Relaxed structures: Im-3m V(110) on P63/mcm Sc5Ge3(10-10)

15 cells of V(110) on 2 of Sc5Ge3(10-10), with [1-1-1] along [1-210]; the film is strained by +4.3% and −4.9% in the plane and −0.1% along its normal. The learned potential PET-MAD placed the film on the substrate, for up to three pairs of terminations. DFT then relaxed up to 6 Å on each side of the interface, with the rest of the substrate held and the rest of the film rigid, and the same atoms of each slab alone.

The interface (Ge24Sc40V90), relaxed in r2SCAN+rVV10:
154
Lattice="0 7.9262 0 -11.7778 0 0 0 0 38.4" pbc="T T F"
Ge -10.301 2.271 6.964
Ge -4.412 2.271 6.964
Ge -7.353 5.652 6.966
Ge -1.464 5.652 6.966
Sc -5.889 0.003 7.405
Sc -0.001 0.003 7.405
Sc -8.833 7.922 7.403
Sc -2.944 7.922 7.403
Sc -7.371 3.044 7.817
Sc -1.482 3.044 7.817
Sc -10.317 4.881 7.81
Sc -4.428 4.881 7.81
Ge -7.364 0.907 9.631
Ge -1.475 0.907 9.631
Sc -10.31 2.044 9.63
Sc -4.421 2.044 9.63
Sc -7.362 5.883 9.632
Sc -1.473 5.883 9.632
Ge -10.309 7.018 9.63
Ge -4.42 7.018 9.63
Sc -7.366 3.022 11.284
Sc -1.477 3.022 11.284
Sc -10.306 4.904 11.283
Sc -4.417 4.904 11.283
Sc -8.833 0 11.899
Sc -5.889 0 11.899
Sc -2.945 0 11.899
Sc 0 0 11.899
Ge -10.306 2.405 12.31
Ge -4.417 2.405 12.31
Ge -7.361 5.522 12.31
Ge -1.472 5.522 12.31
Ge -7.361 1.559 13.775
Ge -1.472 1.559 13.775
Ge -10.306 6.368 13.775
Ge -4.417 6.368 13.775
Sc -8.833 3.963 14.187
Sc -5.889 3.963 14.187
Sc -2.945 3.963 14.187
Sc 0 3.963 14.187
Sc -4.414 0.947 14.821
Sc -10.306 0.957 14.819
Sc -7.364 6.979 14.821
Sc -1.471 6.969 14.819
Sc -7.392 1.914 16.438
Ge -10.264 3.094 16.44
Ge -4.376 3.052 16.444
Ge -1.514 4.832 16.44
Ge -7.402 4.874 16.443
Sc -4.386 6.012 16.438
Sc -1.48 1.883 16.45
Sc -10.298 6.042 16.45
Sc -10.282 0.999 18.321
Sc -1.496 6.927 18.323
Sc -4.422 0.937 18.374
Sc -7.355 6.989 18.372
Sc -5.889 3.962 18.547
Sc 0 3.963 18.564
Sc -2.945 3.843 18.715
Sc -8.832 4.084 18.715
Ge -1.263 1.613 19.118
Ge -7.353 1.751 19.086
Ge -4.429 6.175 19.087
Ge -10.514 6.313 19.119
V -11.776 0.001 20.949
V -9.309 1.659 21.046
V -4.852 2.181 21.019
V -6.919 5.746 21.016
V -2.466 6.268 21.048
V -11.639 2.562 21.092
V -7.165 3.314 21.144
V -4.61 4.612 21.145
V -0.137 5.364 21.092
V -7.01 0.457 21.185
V -2.544 0.98 21.157
V -2.229 3.553 21.24
V -9.548 4.373 21.239
V -9.229 6.946 21.156
V -4.76 7.472 21.186
V -10.599 0.784 23.11
V -1.17 7.145 23.11
V -3.547 0.266 23.247
V -5.891 1.334 23.229
V -1.177 1.819 23.166
V -8.249 2.387 23.201
V -3.54 2.878 23.217
V -10.59 3.446 23.178
V -5.885 3.965 23.241
V -1.18 4.484 23.178
V -8.229 5.052 23.215
V -3.521 5.543 23.203
V -10.592 6.111 23.166
V -5.878 6.595 23.23
V -8.222 7.663 23.245
V -11.772 0.002 25.231
V -7.075 0.534 25.287
V -2.318 1.058 25.267
V -9.439 1.588 25.268
V -4.697 2.124 25.29
V -11.764 2.635 25.254
V -7.082 3.175 25.281
V -2.322 3.698 25.283
V -9.444 4.234 25.282
V -4.686 4.757 25.282
V -0.002 5.297 25.254
V -7.07 5.807 25.29
V -2.326 6.343 25.269
V -9.448 6.873 25.267
V -4.693 7.397 25.288
V -3.531 0.265 27.355
V -10.598 0.793 27.355
V -5.887 1.322 27.355
V -1.176 1.85 27.355
V -8.242 2.379 27.355
V -3.531 2.907 27.355
V -10.598 3.435 27.355
V -5.887 3.964 27.355
V -1.176 4.492 27.355
V -8.242 5.021 27.355
V -3.531 5.549 27.355
V -10.598 6.077 27.355
V -5.887 6.606 27.355
V -1.176 7.134 27.355
V -8.242 7.663 27.355
V -7.07 0.524 29.475
V -2.358 1.052 29.475
V -9.425 1.581 29.475
V -4.714 2.109 29.475
V -0.003 2.637 29.475
V -7.07 3.166 29.475
V -2.358 3.694 29.475
V -9.425 4.223 29.475
V -4.714 4.751 29.475
V -0.003 5.279 29.475
V -7.07 5.808 29.475
V -2.358 6.336 29.475
V -9.425 6.865 29.475
V -4.714 7.393 29.475
V -0.003 7.921 29.475
V -3.537 0.254 31.453
V -10.604 0.783 31.453
V -5.893 1.311 31.453
V -1.181 1.839 31.453
V -8.248 2.368 31.453
V -3.537 2.896 31.453
V -10.604 3.425 31.453
V -5.893 3.953 31.453
V -1.181 4.481 31.453
V -8.248 5.01 31.453
V -3.537 5.538 31.453
V -10.604 6.067 31.453
V -5.893 6.595 31.453
V -1.181 7.124 31.453
V -8.248 7.652 31.453

The strained slab of Im-3m V(110) alone (V90), relaxed in r2SCAN+rVV10:
90
Lattice="0 7.9262 0 -11.7778 0 0 0 0 24" pbc="T T F"
V -7.063 0.523 6.858
V -2.352 1.051 6.858
V -9.419 1.579 6.858
V -4.708 2.108 6.858
V -11.774 2.636 6.858
V -7.063 3.165 6.858
V -2.352 3.693 6.858
V -9.419 4.221 6.858
V -4.708 4.75 6.858
V -11.774 5.278 6.858
V -7.063 5.807 6.858
V -2.352 6.335 6.858
V -9.419 6.864 6.858
V -4.708 7.392 6.858
V -11.774 7.92 6.858
V -3.53 0.264 8.836
V -10.597 0.792 8.836
V -5.886 1.32 8.836
V -1.174 1.849 8.836
V -8.241 2.377 8.836
V -3.53 2.906 8.836
V -10.597 3.434 8.836
V -5.886 3.962 8.836
V -1.174 4.491 8.836
V -8.241 5.019 8.836
V -3.53 5.548 8.836
V -10.597 6.076 8.836
V -5.886 6.605 8.836
V -1.174 7.133 8.836
V -8.241 7.661 8.836
V -11.771 0.003 10.956
V -7.06 0.532 10.956
V -2.349 1.06 10.956
V -9.416 1.589 10.956
V -4.705 2.117 10.956
V -11.771 2.645 10.956
V -7.06 3.174 10.956
V -2.349 3.702 10.956
V -9.416 4.231 10.956
V -4.705 4.759 10.956
V -11.771 5.288 10.956
V -7.06 5.816 10.956
V -2.349 6.344 10.956
V -9.416 6.873 10.956
V -4.705 7.401 10.956
V -3.525 0.267 13.043
V -10.592 0.795 13.043
V -5.881 1.323 13.043
V -1.17 1.852 13.043
V -8.236 2.38 13.043
V -3.525 2.909 13.043
V -10.592 3.437 13.043
V -5.881 3.966 13.043
V -1.17 4.494 13.043
V -8.236 5.022 13.043
V -3.525 5.551 13.043
V -10.592 6.079 13.043
V -5.881 6.607 13.043
V -1.17 7.136 13.043
V -8.236 7.664 13.043
V -7.064 0.525 15.163
V -2.353 1.054 15.163
V -9.419 1.582 15.163
V -4.708 2.111 15.163
V -11.775 2.639 15.163
V -7.064 3.167 15.163
V -2.353 3.696 15.163
V -9.419 4.224 15.163
V -4.708 4.752 15.163
V -11.775 5.281 15.163
V -7.064 5.809 15.163
V -2.353 6.338 15.163
V -9.419 6.866 15.163
V -4.708 7.395 15.163
V -11.775 7.923 15.163
V -3.531 0.256 17.142
V -10.598 0.784 17.142
V -5.887 1.313 17.142
V -1.175 1.841 17.142
V -8.242 2.369 17.142
V -3.531 2.898 17.142
V -10.598 3.426 17.142
V -5.887 3.955 17.142
V -1.175 4.483 17.142
V -8.242 5.011 17.142
V -3.531 5.54 17.142
V -10.598 6.068 17.142
V -5.887 6.597 17.142
V -1.175 7.125 17.142
V -8.242 7.654 17.142

The interface (Ge24Sc40V90), relaxed in r2SCAN+rVV10:
154
Lattice="0 7.9262 0 -11.7778 0 0 0 0 38.4" pbc="T T F"
Sc -7.37 2.246 7
Sc -1.481 2.246 7
Sc -10.304 5.685 7.005
Sc -4.415 5.685 7.005
Ge -10.308 2.982 7.102
Ge -4.419 2.982 7.102
Ge -7.358 4.944 7.108
Ge -1.469 4.944 7.108
Sc -10.308 0.973 8.736
Sc -4.419 0.973 8.736
Sc -7.362 6.955 8.736
Sc -1.474 6.955 8.736
Sc -8.833 3.964 9.351
Sc -5.888 3.963 9.351
Sc -2.944 3.964 9.351
Sc 0.001 3.963 9.351
Ge -7.358 1.541 9.661
Ge -1.469 1.541 9.661
Ge -10.302 6.386 9.666
Ge -4.413 6.386 9.666
Ge -10.302 2.403 11.215
Ge -4.413 2.403 11.215
Ge -7.359 5.523 11.218
Ge -1.47 5.523 11.218
Sc -11.776 0 11.602
Sc -8.832 0.001 11.604
Sc -5.887 0 11.602
Sc -2.943 0.001 11.604
Sc -7.361 3.008 12.228
Sc -1.472 3.008 12.228
Sc -10.306 4.918 12.228
Sc -4.417 4.918 12.228
Ge -7.361 0.846 13.882
Ge -1.472 0.846 13.882
Sc -10.306 2.054 13.882
Sc -4.417 2.054 13.882
Sc -7.361 5.872 13.882
Sc -1.472 5.872 13.882
Ge -10.306 7.08 13.882
Ge -4.417 7.08 13.882
Sc -7.344 2.998 15.54
Sc -10.325 4.931 15.54
Sc -1.485 2.967 15.577
Sc -4.407 4.962 15.577
Sc -8.834 0.002 16.115
Sc -5.885 0 16.177
Sc -0.006 0.004 16.175
Sc -2.945 0.003 16.268
Ge -10.346 2.418 16.531
Ge -4.439 2.449 16.521
Ge -7.323 5.513 16.531
Ge -1.452 5.482 16.52
Ge -7.421 1.574 18.051
Ge -10.252 6.361 18.05
Ge -1.586 1.496 18.45
Sc -8.836 3.968 18.44
Sc -2.946 3.968 18.387
Ge -4.309 6.44 18.449
Sc -11.76 3.873 18.532
Sc -5.911 4.061 18.535
Sc -10.209 0.997 18.943
Sc -4.72 1.156 18.928
Sc -1.175 6.779 18.928
Sc -7.466 6.938 18.943
V -7.684 2.127 20.665
V -9.992 5.819 20.663
V -2.942 5.349 20.95
V -2.946 0.015 20.956
V -0.587 1.688 20.954
V -2.958 2.604 20.952
V -10.079 3.233 20.971
V -7.6 4.709 20.971
V -5.308 6.269 20.959
V -5.228 3.632 21.139
V -0.668 4.327 21.135
V -9.99 0.613 21.428
V -5.395 1.038 21.401
V -0.498 6.924 21.401
V -7.675 7.33 21.431
V -1.795 0.837 23.114
V -8.809 1.393 23.15
V -6.511 2.932 23.12
V -1.787 3.46 23.105
V -8.838 3.976 23.058
V -4.111 4.495 23.106
V -11.166 5.022 23.12
V -8.868 6.56 23.149
V -4.103 7.118 23.115
V -4.105 1.867 23.157
V -11.234 2.461 23.158
V -6.442 5.493 23.161
V -1.792 6.087 23.157
V -6.455 0.208 23.294
V -11.222 7.747 23.294
V -2.951 0.013 25.229
V -7.678 2.132 25.237
V -2.959 2.652 25.215
V -10.035 3.209 25.212
V -7.644 4.745 25.214
V -2.944 5.301 25.215
V -10.002 5.822 25.237
V -10.03 0.565 25.287
V -5.295 1.073 25.281
V -0.626 1.621 25.285
V -5.308 3.709 25.261
V -0.594 4.246 25.26
V -5.276 6.334 25.286
V -0.607 6.881 25.28
V -7.651 7.389 25.287
V -6.49 0.276 27.328
V -1.778 0.804 27.328
V -8.845 1.333 27.328
V -4.134 1.861 27.328
V -11.201 2.389 27.328
V -6.49 2.918 27.328
V -1.778 3.446 27.328
V -8.845 3.974 27.328
V -4.134 4.503 27.328
V -11.201 5.031 27.328
V -6.49 5.56 27.328
V -1.778 6.088 27.328
V -8.845 6.617 27.328
V -4.134 7.145 27.328
V -11.201 7.673 27.328
V -2.961 0.006 29.448
V -10.028 0.534 29.448
V -5.317 1.063 29.448
V -0.606 1.591 29.448
V -7.672 2.119 29.448
V -2.961 2.648 29.448
V -10.028 3.176 29.448
V -5.317 3.705 29.448
V -0.606 4.233 29.448
V -7.672 4.762 29.448
V -2.961 5.29 29.448
V -10.028 5.818 29.448
V -5.317 6.347 29.448
V -0.606 6.875 29.448
V -7.672 7.404 29.448
V -6.495 0.265 31.427
V -1.784 0.793 31.427
V -8.851 1.322 31.427
V -4.14 1.85 31.427
V -11.206 2.379 31.427
V -6.495 2.907 31.427
V -1.784 3.435 31.427
V -8.851 3.964 31.427
V -4.14 4.492 31.427
V -11.206 5.021 31.427
V -6.495 5.549 31.427
V -1.784 6.077 31.427
V -8.851 6.606 31.427
V -4.14 7.134 31.427
V -11.206 7.663 31.427

The interface (Ge24Sc40V90), relaxed in r2SCAN+rVV10:
154
Lattice="0 7.9262 0 -11.7778 0 0 0 0 38.4" pbc="T T F"
Sc -10.307 1.072 7.057
Sc -4.418 1.072 7.057
Sc -7.362 6.857 7.058
Sc -1.474 6.857 7.058
Sc -11.774 3.963 7.589
Sc -8.833 3.964 7.587
Sc -5.885 3.963 7.589
Sc -2.944 3.964 7.587
Ge -7.356 1.539 7.723
Ge -1.468 1.539 7.723
Ge -10.304 6.387 7.728
Ge -4.415 6.387 7.728
Ge -10.302 2.418 9.433
Ge -4.413 2.418 9.433
Ge -7.359 5.509 9.436
Ge -1.47 5.509 9.436
Sc -8.832 0.001 9.795
Sc -5.889 0.002 9.793
Sc -2.943 0.001 9.795
Sc 0 0.002 9.793
Sc -7.362 2.99 10.44
Sc -1.474 2.99 10.44
Sc -10.306 4.936 10.44
Sc -4.417 4.936 10.44
Ge -7.361 0.846 12.084
Ge -1.472 0.846 12.084
Sc -10.306 2.054 12.084
Sc -4.417 2.054 12.084
Sc -7.361 5.872 12.084
Sc -1.472 5.872 12.084
Ge -10.306 7.08 12.084
Ge -4.417 7.08 12.084
Sc -7.361 3.008 13.737
Sc -1.472 3.008 13.737
Sc -10.306 4.918 13.737
Sc -4.417 4.918 13.737
Sc -8.843 0.005 14.347
Sc -5.89 0.002 14.333
Sc -0.006 0.009 14.343
Sc -2.942 0.007 14.351
Ge -10.313 2.397 14.8
Ge -4.415 2.405 14.78
Ge -7.385 5.546 14.776
Ge -1.465 5.524 14.805
Ge -7.359 1.543 16.185
Ge -10.333 6.403 16.207
Ge -4.412 6.43 16.205
Ge -1.478 1.504 16.257
Sc -8.832 3.979 16.63
Sc -5.908 4.014 16.577
Sc -2.962 3.979 16.646
Sc -0.001 3.923 16.676
Sc -4.476 1.034 17.325
Sc -7.345 6.986 17.346
Sc -10.329 0.971 17.385
Sc -1.453 6.907 17.384
Sc -7.326 1.958 18.789
Sc -10.315 5.975 18.807
Sc -4.495 6.12 18.82
Sc -1.582 1.893 18.897
Ge -4.514 3.245 18.864
Ge -7.313 4.842 18.942
Ge -10.14 3.147 18.963
Ge -1.506 4.684 18.982
V -8.518 6.708 20.843
V -6.234 0.256 20.872
V -4.01 1.811 20.911
V -8.642 4.011 20.947
V -8.814 1.327 20.975
V -6.232 3.051 20.99
V -3.691 4.486 20.982
V -1.423 6.177 20.975
V -11.075 7.702 20.974
V -11.225 2.31 21.064
V -6.081 5.669 21.078
V -10.982 4.96 21.157
V -3.808 7.192 21.203
V -1.658 0.794 21.3
V -1.54 3.408 21.284
V -9.793 0.561 23.031
V -7.484 2.166 23.006
V -7.438 4.788 23.038
V -9.743 5.853 23.043
V -7.446 7.452 22.986
V -5.163 1.094 23.07
V -9.789 3.212 23.082
V -5.119 3.734 23.059
V -5.098 6.38 23.126
V -2.759 0.028 23.225
V -0.369 1.609 23.235
V -2.797 2.67 23.212
V -0.336 4.262 23.222
V -2.708 5.315 23.169
V -0.332 6.898 23.165
V -8.603 1.37 25.146
V -8.604 6.647 25.137
V -6.313 0.309 25.174
V -3.967 1.892 25.209
V -10.934 2.421 25.24
V -6.309 2.937 25.158
V -8.598 4.009 25.176
V -3.952 4.519 25.206
V -10.922 5.071 25.207
V -6.306 5.592 25.174
V -3.948 7.167 25.197
V -10.932 7.704 25.203
V -1.559 0.824 25.257
V -1.563 3.478 25.266
V -1.54 6.099 25.251
V -2.738 0.038 27.279
V -9.804 0.567 27.279
V -5.093 1.095 27.279
V -0.382 1.623 27.279
V -7.449 2.152 27.279
V -2.738 2.68 27.279
V -9.804 3.208 27.279
V -5.093 3.737 27.279
V -0.382 4.265 27.279
V -7.449 4.794 27.279
V -2.738 5.322 27.279
V -9.804 5.851 27.279
V -5.093 6.379 27.279
V -0.382 6.907 27.279
V -7.449 7.436 27.279
V -6.276 0.297 29.399
V -1.565 0.825 29.399
V -8.632 1.353 29.399
V -3.92 1.882 29.399
V -10.987 2.41 29.399
V -6.276 2.939 29.399
V -1.565 3.467 29.399
V -8.632 3.996 29.399
V -3.92 4.524 29.399
V -10.987 5.052 29.399
V -6.276 5.581 29.399
V -1.565 6.109 29.399
V -8.632 6.638 29.399
V -3.92 7.166 29.399
V -10.987 7.694 29.399
V -2.743 0.027 31.377
V -9.81 0.556 31.377
V -5.099 1.084 31.377
V -0.388 1.613 31.377
V -7.454 2.141 31.377
V -2.743 2.669 31.377
V -9.81 3.198 31.377
V -5.099 3.726 31.377
V -0.388 4.255 31.377
V -7.454 4.783 31.377
V -2.743 5.311 31.377
V -9.81 5.84 31.377
V -5.099 6.368 31.377
V -0.388 6.897 31.377
V -7.454 7.425 31.377
